Relaxed surfaces of NiO2 (P42/mnm)

Miller indices refer to the conventional cell with roughly a = 4.4 Å, c = 2.8 Å. A slab's termination, or an adsorbate's site, needn't be the most stable one. Unless it was free, the lattice is the bulk crystal's, which may come from another functional.

A (310) slab (32 Ni and 64 O atoms, net moment 26 μB), relaxed in r2SCAN with the first 36 atoms held:
96
Lattice="5.7386 0 0 0 13.4679 0 0 0 24.7543" pbc="T T F"
O 1.435 0.302 10.508
O 4.304 0.302 10.508
O 0 11.599 10.729
O 2.869 11.599 10.729
Ni 0 1.347 11.03
Ni 2.869 1.347 11.03
Ni 1.435 8.081 11.03
Ni 4.304 8.081 11.03
O 0 4.563 11.332
O 2.869 4.563 11.332
O 1.435 2.392 11.553
O 4.304 2.392 11.553
O 1.435 9.729 11.855
O 4.304 9.729 11.855
O 0 7.558 12.076
O 2.869 7.558 12.076
Ni 1.435 4.04 12.377
Ni 4.304 4.04 12.377
Ni 0 10.774 12.377
Ni 2.869 10.774 12.377
O 0 0.523 12.679
O 2.869 0.523 12.679
O 1.435 11.82 12.9
O 4.304 11.82 12.9
O 1.435 5.689 13.201
O 4.304 5.689 13.201
O 0 3.518 13.422
O 2.869 3.518 13.422
Ni 1.435 0 13.724
Ni 4.304 0 13.724
Ni 0 6.734 13.724
Ni 2.869 6.734 13.724
O 0 9.95 14.026
O 2.869 9.95 14.026
O 1.435 7.779 14.247
O 4.304 7.779 14.247
O 0 5.523 5.941
O 2.869 5.523 5.941
O 0 4.327 6.092
O 2.869 4.327 6.092
O 1.435 1.517 7.092
O 4.304 1.517 7.092
O 1.435 8.408 7.719
O 4.304 8.408 7.719
Ni 0 0.728 7.951
Ni 2.869 0.728 7.951
Ni 1.435 2.952 8.371
Ni 4.304 2.952 8.371
Ni 0 9.344 8.371
Ni 2.869 9.344 8.371
O 0 12.515 8.538
O 2.869 12.515 8.538
O 1.435 10.499 8.603
O 4.304 10.499 8.603
O 1.435 4.656 8.903
O 4.304 4.656 8.903
O 0 2.104 9.297
O 2.869 2.104 9.297
Ni 0 5.523 9.723
Ni 2.869 5.523 9.723
Ni 1.435 12.026 9.67
Ni 4.304 12.026 9.67
O 1.435 6.623 10.004
O 4.304 6.623 10.004
O 0 8.764 10.069
O 2.869 8.764 10.069
O 1.435 1.725 14.653
O 4.304 1.725 14.653
Ni 1.435 9.38 15.078
Ni 4.304 9.38 15.078
Ni 0 2.859 15.153
Ni 2.869 2.859 15.153
O 0 5.777 15.267
O 2.869 5.777 15.267
O 0 13.14 15.278
O 2.869 13.14 15.278
O 1.435 3.749 15.897
O 4.304 3.749 15.897
O 0 8.811 16.107
O 2.869 8.811 16.107
Ni 1.435 0.664 16.16
Ni 4.304 0.664 16.16
O 1.435 10.785 16.283
O 4.304 10.785 16.283
Ni 1.435 5.543 16.395
Ni 4.304 5.543 16.395
O 0 1.702 16.734
O 2.869 1.702 16.734
Ni 0 11.803 16.759
Ni 2.869 11.803 16.759
O 1.435 7.119 17.159
O 4.304 7.119 17.159
O 1.435 12.835 17.454
O 4.304 12.835 17.454
O 0 5.287 17.552
O 2.869 5.287 17.552

A (310) slab (16 Ni and 32 O atoms, net moment 3.9 μB), relaxed in r2SCAN with the first 20 atoms held:
48
Lattice="2.8693 0 0 0 13.4679 0 0 0 26.3222" pbc="T T F"
O 0 0.523 11.03
O 1.435 11.82 11.251
O 1.435 5.689 11.553
O 0 3.518 11.774
Ni 1.435 0 12.076
Ni 0 6.734 12.076
O 0 9.95 12.377
O 1.435 7.779 12.598
O 1.435 1.648 12.9
O 0 12.945 13.121
Ni 0 2.694 13.422
Ni 1.435 9.428 13.422
O 0 5.91 13.724
O 1.435 3.739 13.945
O 1.435 11.076 14.247
O 0 8.905 14.468
Ni 1.435 5.387 14.769
Ni 0 12.121 14.769
O 0 1.869 15.071
O 1.435 13.166 15.292
O 0 12.368 6.976
Ni 1.435 12.101 8.087
O 0 8.471 8.345
O 1.435 0.485 8.666
O 0 11.434 9.035
Ni 0 1.37 9.438
Ni 1.435 8.115 9.427
O 1.435 2.512 9.695
O 0 4.612 9.712
O 0 7.336 10.309
O 1.435 9.666 10.355
Ni 1.435 4.043 10.74
Ni 0 10.778 10.752
O 0 4.7 15.738
O 1.435 6.91 15.808
Ni 1.435 1.355 16.115
Ni 0 8.067 16.065
O 0 11.258 16.436
O 1.435 8.963 16.833
O 0 0.657 17.075
O 1.435 2.848 17.196
Ni 0 4.016 17.418
Ni 1.435 10.729 17.475
O 1.435 4.953 18.062
O 0 10.184 18.505
O 1.435 12.273 18.54
Ni 0 13.44 18.755
O 1.435 0.911 19.402

A (210) slab (24 Ni and 48 O atoms, net moment 23.1 μB), relaxed in r2SCAN with the first 30 atoms held:
72
Lattice="2.8693 0 0 0 19.0465 0 0 0 25.4079" pbc="T T F"
O 0 5.131 10.643
O 0 14.654 10.643
Ni 0 1.905 10.799
Ni 0 11.428 10.799
O 0 8.201 10.956
O 0 17.725 10.956
O 1.435 3.013 11.169
O 1.435 12.537 11.169
Ni 1.435 4.762 11.752
Ni 1.435 14.285 11.752
O 1.435 6.51 12.334
O 1.435 16.033 12.334
O 0 1.322 12.548
O 0 10.845 12.548
Ni 0 7.619 12.704
Ni 0 17.142 12.704
O 0 4.392 12.86
O 0 13.915 12.86
O 1.435 8.727 13.073
O 1.435 18.25 13.073
Ni 1.435 0.952 13.656
Ni 1.435 10.476 13.656
O 1.435 2.701 14.239
O 1.435 12.224 14.239
O 0 7.036 14.452
O 0 16.559 14.452
Ni 0 3.809 14.609
Ni 0 13.333 14.609
O 0 0.583 14.765
O 0 10.106 14.765
O 1.435 11.542 6.513
O 0 8.575 6.676
O 0 15.992 7.25
O 1.435 1.247 7.388
O 0 9.286 7.648
Ni 1.435 3.164 7.878
Ni 1.435 12.362 7.983
O 1.435 4.955 8.122
O 1.435 14.155 8.211
Ni 0 0.864 8.529
O 0 18.082 8.559
Ni 0 15.197 8.802
Ni 0 5.902 8.887
O 0 2.615 8.968
O 0 11.932 9.042
O 1.435 7.088 9.064
O 1.435 16.114 9.471
Ni 1.435 17.833 9.788
O 1.435 0.68 9.903
Ni 1.435 8.582 10.023
O 1.435 10.316 10.292
O 1.435 14.445 15.116
Ni 1.435 16.179 15.385
O 1.435 5.034 15.505
Ni 1.435 6.927 15.62
O 1.435 8.646 15.937
O 1.435 17.673 16.344
O 0 3.099 16.44
O 0 12.829 16.366
Ni 0 18.859 16.521
Ni 0 9.563 16.606
O 0 6.679 16.849
Ni 0 4.85 16.879
O 1.435 10.606 17.197
O 1.435 0.759 17.286
Ni 1.435 12.399 17.425
Ni 1.435 2.55 17.53
O 0 15.474 17.759
O 1.435 4.467 18.02
O 0 8.769 18.158
O 0 16.185 18.732
O 1.435 13.218 18.895

A (211) slab (14 Ni and 28 O atoms, net moment 11.1 μB), relaxed in r2SCAN with the first 15 atoms held:
42
Lattice="5.1353 0 0 1.9289 6.3866 0 0 0 24.9578" pbc="T T F"
O 4.38 5.646 10.294
O 1.813 5.328 10.649
O 5.577 3.538 11.265
O 3.01 3.22 11.62
Ni 4.497 2.127 11.751
Ni 5.461 5.32 11.751
O 0.848 1.033 11.881
O 3.416 0.715 12.236
O 3.974 5.311 12.852
O 6.542 4.993 13.207
Ni 1.929 0.706 13.337
Ni 2.893 3.9 13.337
O 4.38 2.806 13.468
O 1.813 2.488 13.823
O 0.442 0.698 14.439
O 2.544 2.292 6.952
O 4.834 1.306 7.224
Ni 6.608 5.916 7.62
Ni 0.989 2.454 7.693
O 4.94 6.331 7.65
O 6.042 4.209 8.307
Ni 3.417 1.673 8.419
O 2.91 5.949 8.524
Ni 4.339 4.896 8.574
O 3.489 3.432 9.07
O 1.818 1.83 9.41
O 4.542 1.372 9.976
Ni 0.93 0.326 10.209
Ni 1.953 3.558 10.167
O 2.941 0.259 14.743
Ni 6.422 5.69 14.907
Ni 5.516 2.462 14.977
O 2.749 4.569 15.093
O 5.525 4.223 15.601
O 4.071 2.497 16.219
Ni 2.904 1.069 16.413
O 1.467 2.066 16.412
Ni 3.93 4.344 16.426
O 4.408 0.018 16.592
O 4.117 5.959 17.152
O 2.653 3.905 18.122
O 1.98 4.704 18.731

A (110) slab (8 Ni and 16 O atoms, net moment 1.9 μB), relaxed in r2SCAN with the first 10 atoms held:
24
Lattice="2.8693 0 0 0 6.023 0 0 0 25.3517" pbc="T T F"
Ni 0 0 11.17
O 1.435 1.169 11.17
Ni 1.435 3.012 11.17
O 1.435 4.854 11.17
O 0 3.012 12.339
O 0 0 13.013
Ni 1.435 0 14.182
O 1.435 1.843 14.182
Ni 0 3.012 14.182
O 1.435 4.18 14.182
O 0 0 6.966
O 1.435 1.862 7.91
O 1.435 4.161 7.91
Ni 1.435 0 8.132
Ni 0 3.012 8.197
O 0 0 9.296
O 0 3.012 9.997
O 0 0 15.354
O 0 3.012 16.055
Ni 0 0 17.155
Ni 1.435 3.012 17.22
O 1.435 1.149 17.442
O 1.435 4.874 17.442
O 0 3.012 18.385
